Relaxed structures: R-3c LaAlO3(11-20) on F-43m TiNiSn(110)

2 cells of LaAlO3(11-20) on 3 of TiNiSn(110), with [2-201] along [1-1-2]; the film is strained by −4.3% and −4.6% in the plane and +2.6% along its normal. The learned potential PET-MAD placed the film on the substrate, for up to three pairs of terminations. DFT then relaxed up to 6 Å on each side of the interface, with the rest of the substrate held and the rest of the film rigid, and the same atoms of each slab alone.

The interface (28 Al, 28 La, 33 Ni, 84 O, 33 Sn and 33 Ti atoms), relaxed in r2SCAN+rVV10:
239
Lattice="4.1671 5.8931 0 -8.3341 5.8931 0 0 0 56" pbc="T T F"
Sn 0.001 2.871 7.271
Sn -4.166 8.764 7.271
Sn 0.001 8.764 7.271
Ni -2.083 4.353 7.546
Ni 2.085 4.353 7.546
Ni -2.083 10.246 7.546
Ti -4.166 5.792 7.559
Ti 0.001 5.792 7.559
Ti -4.166 11.685 7.559
Ni 0 1.463 9.494
Ti -2.081 2.945 9.463
Sn -6.25 5.905 9.534
Sn -2.083 5.905 9.534
Sn 2.084 5.905 9.534
Ni -4.167 7.356 9.494
Ni 0 7.356 9.494
Ti -6.248 8.838 9.463
Ti -2.081 8.838 9.463
Ti 0.001 0.003 11.592
Sn -4.167 2.948 11.57
Sn 0 2.948 11.57
Ni -2.083 4.418 11.589
Ni 2.084 4.418 11.589
Ti -4.166 5.896 11.592
Ti 0.001 5.896 11.592
Sn -4.167 8.841 11.57
Ni -2.083 10.311 11.589
Ni 0 1.473 13.655
Ti -2.083 2.947 13.655
Ti 2.084 2.947 13.655
Sn -6.251 5.893 13.655
Sn -2.083 5.893 13.655
Sn 2.083 5.893 13.655
Ni -4.167 7.366 13.655
Ni 0 7.366 13.655
Ti -2.083 8.84 13.655
Ti 0 0 15.739
Sn -4.167 2.947 15.739
Sn 0 2.947 15.739
Ni -6.251 4.42 15.739
Ni -2.084 4.42 15.739
Ni 2.083 4.42 15.739
Ti -4.167 5.893 15.739
Ti 0 5.893 15.739
Sn -4.167 8.84 15.739
Ni 0 1.473 17.822
Ti -2.083 2.947 17.822
Ti 2.084 2.947 17.822
Sn -6.251 5.893 17.822
Sn -2.083 5.893 17.822
Sn 2.083 5.893 17.822
Ni -4.167 7.366 17.822
Ni 0 7.366 17.822
Ti -2.083 8.84 17.822
Ti 0 0 19.905
Sn -4.167 2.947 19.905
Sn 0 2.947 19.905
Ni -6.251 4.42 19.905
Ni -2.084 4.42 19.905
Ni 2.083 4.42 19.905
Ti -4.167 5.893 19.905
Ti 0 5.893 19.905
Sn -4.167 8.84 19.905
Ni 0 1.473 21.989
Ti -2.083 2.947 21.989
Ti 2.084 2.947 21.989
Sn -6.251 5.893 21.989
Sn -2.083 5.893 21.989
Sn 2.083 5.893 21.989
Ni -4.167 7.366 21.989
Ni 0 7.366 21.989
Ti -2.083 8.84 21.989
Sn -4.179 2.958 24.035
Sn -0.013 2.952 24.06
Ni -6.254 4.424 24.061
Ni -2.097 4.422 24.063
Ni 2.084 4.401 24.06
Ti -4.165 5.896 24.076
Ti -0.019 5.9 24.075
Ti 4.157 5.882 24.066
Sn -4.156 8.827 24.091
Ni -0.039 1.461 26.142
Ti -2.156 2.919 26.094
Sn -6.228 5.917 26.133
Sn 2.033 5.866 26.14
Ni -0.011 7.379 26.114
Ti -6.272 8.803 26.132
Sn -2.114 5.903 26.169
Ni -4.165 7.354 26.2
Ti -2.013 8.867 26.154
Sn -0.033 3.109 28.031
Sn -4.136 8.997 28.025
Ni -6.249 4.48 28.133
Ti 4.078 5.929 28.136
Ni -2.13 4.425 28.178
Ni 2.103 4.434 28.263
Ti -0.025 5.856 28.259
Sn -0.012 8.753 28.306
Ti -4.138 5.741 28.512
O 0.101 0.894 29.838
O -5.871 5.438 29.835
O -4.008 8.391 30.074
O 0.021 5.762 30.171
O -3.692 6.015 30.708
La -6.092 7.681 30.8
O 0.207 3.197 31.04
La -1.792 4.624 31.054
Al 1.262 4.734 31.11
La -3.903 10.552 31.104
Al -0.706 1.667 31.305
Al -4.992 4.755 31.266
Al -2.963 7.621 31.3
O 2.308 6.207 31.397
La 0.254 7.637 31.373
O -1.801 9.068 31.362
O 2.332 3.803 32.421
O -1.798 2.559 32.523
O -3.843 4.071 32.532
O -1.852 6.739 32.464
O 0.341 1.094 32.611
O -5.877 5.604 32.559
O 0.265 5.289 32.688
O -3.97 8.138 32.666
O -3.881 10.544 33.693
O 0.228 7.647 33.817
La 0.28 3.209 33.937
La 2.346 6.129 33.937
Al -7.03 6.161 33.932
Al -4.958 9.079 33.901
Al -2.869 3.217 33.959
La -3.92 6.144 34.026
Al -0.778 6.126 33.961
La -1.85 9.103 33.964
O -1.84 4.678 34.158
O -6.019 7.644 34.215
O 0.172 0.862 35.326
O -1.895 2.372 35.319
O -3.99 3.851 35.318
O 2.407 4.063 35.286
O -6.066 5.31 35.323
O -1.783 6.983 35.307
O -3.848 8.473 35.337
O 0.307 5.523 35.36
O 0.253 3.201 36.52
O -3.914 6.147 36.52
Al -0.789 1.727 36.703
Al -4.956 4.674 36.703
La -1.831 4.675 36.676
Al 1.295 4.674 36.703
La -5.998 7.622 36.676
Al -2.873 7.62 36.703
La 0.252 7.622 36.733
La -3.915 10.568 36.733
O 2.335 6.148 36.886
O -1.832 9.094 36.886
O 0.34 1.069 38.045
O -3.827 4.015 38.045
O 0.168 5.332 38.048
O -3.999 8.279 38.048
O -1.742 2.543 38.107
O 2.25 3.858 38.104
O -5.909 5.489 38.107
O -1.917 6.805 38.104
O 0.253 7.621 39.265
O -3.914 10.567 39.265
Al -2.873 3.201 39.449
Al -7.04 6.147 39.449
Al -0.789 6.147 39.449
La 2.336 6.149 39.421
Al -4.956 9.094 39.449
La -1.831 9.095 39.421
La 0.252 3.202 39.478
La -3.915 6.148 39.478
O -1.832 4.674 39.631
O -5.999 7.621 39.631
O 0.168 0.912 40.793
O -1.917 2.385 40.849
O -3.999 3.859 40.793
O -6.084 5.332 40.849
O 0.34 5.489 40.79
O -3.827 8.435 40.79
O 2.425 4.016 40.852
O -1.742 6.963 40.852
O 0.253 3.201 42.011
O -3.914 6.147 42.011
Al -0.789 1.727 42.194
Al -4.956 4.674 42.194
La -1.831 4.675 42.166
Al 1.295 4.674 42.194
La -5.998 7.622 42.166
Al -2.873 7.62 42.194
La 0.252 7.622 42.224
La -3.915 10.568 42.224
O 2.335 6.148 42.376
O -1.832 9.094 42.376
O 0.164 5.342 43.523
O -4.004 8.289 43.523
O 0.318 1.087 43.564
O -1.771 2.558 43.554
O 2.244 3.857 43.594
O -3.849 4.034 43.564
O -5.938 5.505 43.554
O -1.923 6.804 43.594
O 0.233 7.635 44.751
O -3.934 10.581 44.751
La 0.258 3.196 44.94
La -3.909 6.143 44.94
La 2.348 6.144 44.868
La -1.819 9.09 44.868
Al -2.88 3.203 44.951
Al -7.047 6.15 44.951
Al -0.797 6.156 44.952
Al -4.964 9.103 44.952
O -1.826 4.671 45.109
O -5.993 7.617 45.109
O -1.855 2.344 46.217
O -6.022 5.29 46.217
O 0.367 5.46 46.201
O -3.8 8.407 46.201
O 0.203 0.913 46.38
O -3.964 3.86 46.38
O 2.408 4.006 46.398
O -1.759 6.953 46.398
Al -0.912 1.777 47.637
Al -5.079 4.724 47.637
Al 1.213 4.775 47.633
Al -2.954 7.722 47.633
La -1.79 4.648 47.701
La -5.957 7.595 47.701
O 0.397 3.1 47.775
O -3.77 6.046 47.775
La 0.285 7.604 47.864
La -3.882 10.55 47.864
O 2.503 6.033 48.049
O -1.664 8.98 48.049
O -2.038 2.663 48.787
O 0 5.542 48.776
O -6.205 5.61 48.787
O -4.167 8.489 48.776

The strained slab of R-3c LaAlO3(11-20) alone (28 Al, 28 La and 84 O atoms), relaxed in r2SCAN+rVV10:
140
Lattice="4.1671 5.8931 0 -8.3341 5.8931 0 0 0 32" pbc="T T F"
O -2.144 2.568 6.664
O -6.311 5.515 6.664
O -0.004 5.597 6.653
O -4.171 8.543 6.653
O 0.357 3.071 7.381
O -3.81 6.018 7.381
La -1.86 4.639 7.536
La -6.027 7.586 7.536
O 2.418 6.03 7.695
La 0.224 7.582 7.717
O -1.749 8.977 7.695
La -3.943 10.528 7.717
Al -0.933 1.816 7.804
Al 1.105 4.706 7.8
Al -5.1 4.763 7.804
Al -3.062 7.652 7.8
O 0.274 1.056 9.031
O 2.217 3.827 9.049
O -3.893 4.003 9.031
O -1.95 6.774 9.049
O -1.767 2.508 9.237
O 0.163 5.264 9.22
O -5.935 5.455 9.237
O -4.005 8.21 9.22
O 0.195 7.603 10.3
O -3.972 10.55 10.3
Al -2.937 3.191 10.488
La 0.21 3.175 10.55
Al -7.104 6.138 10.488
La -3.957 6.122 10.55
Al -0.853 6.131 10.489
La 2.283 6.124 10.486
Al -5.02 9.078 10.489
La -1.884 9.07 10.487
O -1.909 4.671 10.707
O -6.076 7.618 10.707
O 0.093 0.888 11.838
O -4.074 3.834 11.838
O -1.987 2.371 11.921
O 2.347 4.026 11.87
O -6.154 5.317 11.921
O 0.258 5.497 11.889
O -1.82 6.973 11.87
O -3.909 8.443 11.889
O 0.195 3.183 13.072
O -3.972 6.129 13.072
La -1.889 4.657 13.227
La -6.056 7.604 13.227
Al -0.847 1.709 13.255
Al -5.014 4.656 13.255
Al 1.237 4.656 13.255
Al -2.93 7.603 13.255
La 0.195 7.604 13.285
La -3.973 10.55 13.285
O 2.278 6.13 13.437
O -1.889 9.076 13.437
O 0.282 1.051 14.597
O -3.885 3.997 14.597
O 0.111 5.314 14.6
O -4.057 8.261 14.6
O -1.8 2.525 14.659
O 2.192 3.84 14.656
O -5.967 5.471 14.659
O -1.975 6.787 14.656
O 0.195 7.603 15.817
O -3.972 10.549 15.817
Al -2.93 3.183 16
La 0.195 3.184 16.03
Al -7.097 6.129 16
La -3.973 6.13 16.03
Al -0.847 6.129 16
La 2.278 6.131 15.973
Al -5.014 9.076 16
La -1.889 9.077 15.973
O -1.889 4.656 16.183
O -6.057 7.603 16.183
O 0.111 0.894 17.345
O -4.056 3.841 17.345
O 0.282 5.471 17.342
O -3.885 8.417 17.342
O -1.975 2.367 17.401
O 2.368 3.998 17.404
O -6.142 5.314 17.401
O -1.8 6.945 17.404
O 0.195 3.183 18.562
O -3.972 6.129 18.562
Al -0.847 1.709 18.745
Al -5.014 4.656 18.745
La -1.889 4.657 18.718
Al 1.237 4.656 18.745
La -6.056 7.604 18.718
Al -2.93 7.603 18.745
La 0.195 7.604 18.775
La -3.973 10.55 18.775
O 2.278 6.13 18.928
O -1.889 9.076 18.928
O 0.26 1.069 20.116
O -1.829 2.54 20.105
O 2.186 3.839 20.146
O -3.907 4.016 20.116
O 0.106 5.324 20.075
O -5.996 5.487 20.105
O -1.981 6.786 20.146
O -4.061 8.271 20.075
O 0.175 7.617 21.302
O -3.992 10.563 21.302
La 2.29 6.126 21.42
La -1.877 9.072 21.42
Al -2.938 3.185 21.503
La 0.2 3.178 21.492
Al -7.105 6.132 21.503
La -3.967 6.125 21.492
Al -0.855 6.138 21.504
Al -5.022 9.085 21.504
O -1.884 4.653 21.66
O -6.051 7.599 21.66
O -1.913 2.326 22.768
O -6.08 5.272 22.768
O 0.309 5.442 22.753
O -3.858 8.389 22.753
O 0.145 0.895 22.932
O -4.022 3.842 22.932
O 2.351 3.988 22.95
O -1.817 6.935 22.95
Al -0.97 1.759 24.189
Al -5.137 4.706 24.189
Al 1.155 4.757 24.184
Al -3.012 7.704 24.184
O 0.34 3.082 24.326
La -1.848 4.63 24.253
O -3.827 6.028 24.326
La -6.015 7.577 24.253
La 0.228 7.586 24.415
La -3.939 10.533 24.415
O 2.446 6.016 24.601
O -1.721 8.962 24.601
O -2.095 2.645 25.338
O -0.058 5.524 25.328
O -6.262 5.592 25.338
O -4.225 8.471 25.328

The interface (28 Al, 28 La, 33 Ni, 84 O, 33 Sn and 33 Ti atoms), relaxed in r2SCAN+rVV10:
239
Lattice="4.1671 5.8931 0 -8.3341 5.8931 0 0 0 56" pbc="T T F"
Sn 0.001 2.871 7.286
Sn -4.166 8.764 7.286
Sn 0.001 8.764 7.286
Ni -2.083 4.353 7.561
Ni 2.085 4.353 7.561
Ti -4.166 5.792 7.573
Ti 0.001 5.792 7.573
Ni -2.083 10.246 7.561
Ti -4.166 11.685 7.573
Ni 0 1.463 9.509
Ti -2.081 2.945 9.478
Sn -6.25 5.905 9.549
Sn -2.083 5.905 9.549
Sn 2.084 5.905 9.549
Ni -4.167 7.356 9.509
Ni 0 7.356 9.509
Ti -6.248 8.838 9.478
Ti -2.081 8.838 9.478
Ti 0.001 0.003 11.607
Sn -4.167 2.948 11.585
Sn 0 2.948 11.585
Ni -2.083 4.418 11.604
Ni 2.084 4.418 11.604
Ti -4.166 5.896 11.607
Ti 0.001 5.896 11.607
Sn -4.167 8.841 11.585
Ni -2.083 10.311 11.604
Ni 0 1.473 13.67
Ti -2.083 2.947 13.67
Ti 2.084 2.947 13.67
Sn -6.251 5.893 13.67
Sn -2.083 5.893 13.67
Sn 2.083 5.893 13.67
Ni -4.167 7.366 13.67
Ni 0 7.366 13.67
Ti -2.083 8.84 13.67
Ti 0 0 15.753
Sn -4.167 2.947 15.753
Sn 0 2.947 15.753
Ni -6.251 4.42 15.753
Ni -2.084 4.42 15.753
Ni 2.083 4.42 15.753
Ti -4.167 5.893 15.753
Ti 0 5.893 15.753
Sn -4.167 8.84 15.753
Ni 0 1.473 17.837
Ti -2.083 2.947 17.837
Ti 2.084 2.947 17.837
Sn -6.251 5.893 17.837
Sn -2.083 5.893 17.837
Sn 2.083 5.893 17.837
Ni -4.167 7.366 17.837
Ni 0 7.366 17.837
Ti -2.083 8.84 17.837
Ti 0 0 19.92
Sn -4.167 2.947 19.92
Sn 0 2.947 19.92
Ni -6.251 4.42 19.92
Ni -2.084 4.42 19.92
Ni 2.083 4.42 19.92
Ti -4.167 5.893 19.92
Ti 0 5.893 19.92
Sn -4.167 8.84 19.92
Ni 0 1.473 22.004
Ti -2.083 2.947 22.004
Ti 2.084 2.947 22.004
Sn -6.251 5.893 22.004
Sn -2.083 5.893 22.004
Sn 2.083 5.893 22.004
Ni -4.167 7.366 22.004
Ni 0 7.366 22.004
Ti -2.083 8.84 22.004
Sn -4.172 2.96 24.045
Sn -0.004 2.953 24.082
Ni -6.243 4.44 24.082
Ni -2.091 4.425 24.089
Ni 2.092 4.41 24.085
Ti -4.154 5.903 24.092
Ti -0.006 5.892 24.089
Ti 4.163 5.891 24.091
Sn -4.147 8.838 24.097
Ti -2.149 2.905 26.113
Ni 0.004 7.363 26.104
Ni -0.022 1.489 26.186
Sn -6.213 5.928 26.157
Sn -2.093 5.887 26.2
Sn 2.059 5.866 26.181
Ni -4.137 7.381 26.208
Ti -6.248 8.816 26.159
Ti -1.999 8.865 26.161
Sn -4.088 9.037 28.047
Sn -0.038 3.138 28.089
Ti -0.04 0.077 28.185
Ni -6.224 4.547 28.201
Sn -0.027 8.777 28.249
Ni 2.147 4.438 28.307
Ni -2.18 4.465 28.308
Ti -0.012 5.887 28.293
Ti -4.107 5.943 28.456
O -5.553 5.512 29.82
O -3.85 7.826 29.819
O 0.356 0.899 29.884
O 0.063 5.706 30.2
La -5.9 7.626 31.027
Al 1.406 4.75 31.07
O -1.7 9.056 31.061
La -3.768 10.53 31.089
O 0.394 3.179 31.227
La -1.668 4.657 31.243
O 2.398 6.253 31.214
Al -0.576 1.649 31.284
Al -4.885 4.682 31.297
Al -2.786 7.621 31.285
La 0.418 7.653 31.294
O -3.649 6.018 31.466
O 2.589 3.975 32.394
O -1.707 2.496 32.513
O -1.561 6.931 32.486
O 0.326 0.907 32.628
O -3.886 3.838 32.615
O -5.962 5.342 32.561
O -3.701 8.393 32.611
O 0.473 5.361 32.709
O -5.873 7.625 33.743
O -1.748 4.703 33.845
La 0.4 3.2 33.906
La 2.471 6.119 33.935
Al -4.835 9.08 33.908
Al -2.731 3.209 33.975
La -3.792 6.141 33.954
Al -0.647 6.121 33.971
Al -6.903 6.15 33.951
La -1.71 9.087 33.99
O 0.417 7.6 34.091
O -3.786 10.552 34.119
O -1.604 2.532 35.286
O 2.369 3.867 35.255
O -5.78 5.481 35.296
O -1.775 6.84 35.282
O 0.481 1.057 35.362
O -3.717 3.985 35.361
O 0.281 5.338 35.394
O -3.881 8.275 35.351
O 2.468 6.142 36.516
O -1.699 9.089 36.516
Al -0.657 1.722 36.699
Al -4.824 4.669 36.699
La -1.7 4.67 36.729
Al 1.426 4.669 36.699
La -5.867 7.616 36.729
Al -2.741 7.615 36.699
La 0.384 7.617 36.672
La -3.783 10.563 36.672
O 0.383 3.196 36.881
O -3.784 6.143 36.881
O -1.784 2.381 38.044
O 2.555 4.01 38.041
O -5.951 5.327 38.044
O -1.612 6.957 38.041
O 0.298 0.907 38.1
O -3.869 3.853 38.1
O 0.473 5.484 38.103
O -3.694 8.431 38.103
O -1.699 4.669 39.261
O -5.866 7.615 39.261
Al -2.741 3.195 39.444
La 0.384 3.197 39.417
Al -6.908 6.142 39.444
La -3.783 6.143 39.417
Al -0.657 6.142 39.444
Al -4.824 9.088 39.444
La 2.467 6.143 39.474
La -1.7 9.09 39.474
O 0.383 7.616 39.627
O -3.784 10.562 39.627
O 0.473 1.064 40.848
O -1.612 2.537 40.786
O 2.383 3.854 40.789
O -3.694 4.011 40.848
O 0.298 5.327 40.845
O -5.779 5.483 40.786
O -1.784 6.8 40.789
O -3.869 8.273 40.845
O 2.468 6.142 42.006
O -1.699 9.089 42.006
Al -0.657 1.722 42.189
Al -4.824 4.669 42.189
La -1.7 4.67 42.219
Al 1.426 4.669 42.189
La -5.867 7.616 42.219
Al -2.741 7.615 42.189
La 0.384 7.617 42.162
La -3.783 10.563 42.162
O 0.383 3.196 42.372
O -3.784 6.143 42.372
O -1.816 2.408 43.482
O 2.586 3.981 43.48
O -5.984 5.354 43.482
O -1.581 6.928 43.48
O 0.277 0.938 43.628
O -3.89 3.885 43.628
O 0.495 5.454 43.631
O -3.672 8.4 43.631
O -1.697 4.667 44.768
O -5.864 7.613 44.768
Al -2.744 3.196 44.941
La 0.385 3.197 44.874
Al -6.911 6.143 44.941
La -3.782 6.144 44.874
Al -0.653 6.14 44.941
La 2.468 6.144 44.946
Al -4.82 9.087 44.941
La -1.699 9.09 44.946
O 0.385 7.615 45.089
O -3.783 10.562 45.089
O -1.565 2.475 46.122
O 2.334 3.913 46.124
O -5.732 5.421 46.122
O -1.833 6.86 46.124
O 0.487 1.02 46.494
O -3.68 3.966 46.494
O 0.288 5.372 46.492
O -3.879 8.318 46.492
Al -0.799 1.854 47.616
Al 1.573 4.536 47.617
Al -4.966 4.801 47.616
Al -2.595 7.482 47.617
O 2.471 6.14 47.694
La 0.388 7.615 47.706
O -1.696 9.087 47.694
La -3.78 10.562 47.706
La -1.697 4.67 47.843
La -5.864 7.616 47.843
O 0.385 3.197 47.947
O -3.783 6.144 47.947
O -1.996 2.611 48.781
O -6.163 5.557 48.781
O -1.4 6.726 48.783
O -5.567 9.673 48.783

The strained slab of R-3c LaAlO3(11-20) alone (28 Al, 28 La and 84 O atoms), relaxed in r2SCAN+rVV10:
140
Lattice="4.1671 5.8931 0 -8.3341 5.8931 0 0 0 32" pbc="T T F"
O -3.678 3.629 6.65
O -0.105 5.401 6.65
O -7.845 6.576 6.65
O -4.272 8.348 6.65
O 2.275 5.989 7.497
O -1.892 8.935 7.497
La 0.192 7.462 7.578
La -3.975 10.409 7.578
O 0.192 3.042 7.75
La -1.891 4.515 7.715
O -3.975 5.989 7.75
La -6.059 7.462 7.716
Al -0.703 1.434 7.811
Al -4.87 4.381 7.811
Al 1.087 4.65 7.811
Al -3.08 7.596 7.811
O -1.993 2.269 8.928
O 2.377 3.815 8.928
O -6.16 5.215 8.928
O -1.79 6.762 8.928
O 0.056 0.811 9.309
O -4.112 3.758 9.309
O 0.328 5.273 9.309
O -3.839 8.219 9.309
O -1.892 4.515 10.327
O -6.059 7.462 10.327
Al -2.932 3.045 10.497
La 0.192 3.042 10.481
Al -7.099 5.991 10.497
La -3.976 5.989 10.481
Al -0.852 5.986 10.497
La 2.275 5.989 10.541
Al -5.019 8.932 10.497
La -1.892 8.935 10.541
O 0.191 7.462 10.671
O -3.976 10.408 10.671
O -1.779 2.355 11.8
O 2.162 3.729 11.799
O -5.946 5.302 11.8
O -2.005 6.676 11.799
O 0.314 0.888 11.96
O -3.853 3.835 11.96
O 0.069 5.196 11.961
O -4.098 8.143 11.961
O 2.275 5.988 13.072
O -1.892 8.935 13.072
La 0.191 7.463 13.228
La -3.976 10.41 13.228
Al -0.85 1.568 13.256
Al -5.017 4.515 13.256
La -1.892 4.516 13.286
Al 1.233 4.515 13.256
La -6.06 7.463 13.286
Al -2.934 7.462 13.256
O 0.191 3.042 13.438
O -3.977 5.989 13.438
O -1.977 2.227 14.601
O 2.362 3.856 14.598
O -6.144 5.173 14.601
O -1.805 6.803 14.598
O 0.105 0.753 14.656
O -4.062 3.7 14.656
O 0.281 5.33 14.66
O -3.887 8.277 14.66
O -1.892 4.515 15.818
O -6.059 7.462 15.818
Al -2.934 3.042 16.001
La 0.191 3.043 15.973
Al -7.101 5.988 16.001
La -3.976 5.99 15.973
Al -0.85 5.988 16.001
La 2.275 5.989 16.031
Al -5.017 8.935 16.001
La -1.892 8.936 16.031
O 0.191 7.462 16.183
O -3.977 10.409 16.183
O -1.805 2.383 17.343
O 2.191 3.7 17.346
O -5.972 5.33 17.343
O -1.977 6.647 17.346
O 0.281 0.911 17.405
O -3.887 3.857 17.405
O 0.105 5.173 17.402
O -4.062 8.119 17.402
O 2.275 5.988 18.563
O -1.892 8.935 18.563
Al -0.85 1.568 18.746
Al -5.017 4.515 18.746
Al 1.233 4.515 18.746
Al -2.934 7.462 18.746
La 0.191 7.463 18.719
La -3.976 10.41 18.719
La -1.892 4.516 18.776
La -6.06 7.463 18.776
O 0.191 3.042 18.929
O -3.977 5.989 18.929
O -2.009 2.254 20.038
O 2.393 3.827 20.037
O -6.176 5.2 20.038
O -1.774 6.774 20.037
O 0.084 0.785 20.185
O -4.083 3.731 20.185
O 0.302 5.3 20.187
O -3.865 8.247 20.187
O -1.889 4.513 21.325
O -6.056 7.46 21.325
La 0.192 3.044 21.43
La -3.975 5.99 21.43
Al -2.937 3.043 21.498
Al -7.104 5.989 21.498
Al -0.845 5.986 21.498
La 2.276 5.99 21.503
Al -5.013 8.933 21.498
La -1.892 8.937 21.503
O 0.192 7.462 21.645
O -3.975 10.409 21.645
O -1.758 2.321 22.679
O 2.142 3.76 22.681
O -5.925 5.268 22.679
O -2.026 6.706 22.681
O 0.095 5.218 23.049
O -4.072 8.165 23.049
O 0.294 0.866 23.051
O -3.873 3.813 23.051
Al -0.991 1.7 24.173
Al 1.38 4.382 24.174
Al -5.159 4.647 24.173
Al -2.787 7.329 24.174
O 2.278 5.987 24.251
La 0.195 7.462 24.262
O -1.889 8.933 24.251
La -3.972 10.408 24.262
La -1.89 4.516 24.4
La -6.057 7.463 24.4
O 0.192 3.043 24.503
O -3.975 5.99 24.503
O -2.188 2.457 25.338
O -6.356 5.404 25.338
O -1.593 6.573 25.34
O -5.76 9.519 25.34
